Relaxed crystal structures

Tm3ZnN (Pnma), relaxed in r2SCAN:
{"group": "Pnma", "cell": {"a": 6.588, "b": 9.238, "c": 6.51}, "sites": [["Tm", "4c", 0.0045, 0.25, 0.0791], ["Tm", "8d", 0.2404, 0.0401, 0.74], ["Zn", "4c", 0.4903, 0.25, 0.9898], ["N", "4a", 0, 0, 0]]}

Nb3GaN (Cmcm), relaxed in r2SCANh:
{"group": "Cmcm", "cell": {"a": 3.29, "b": 10.541, "c": 8.309}, "sites": [["Nb", "4c", 0, 0.0465, 0.25], ["Nb", "8f", 0, 0.3666, 0.0509], ["Ga", "4c", 0, 0.7434, 0.25], ["N", "4a", 0, 0, 0]]}
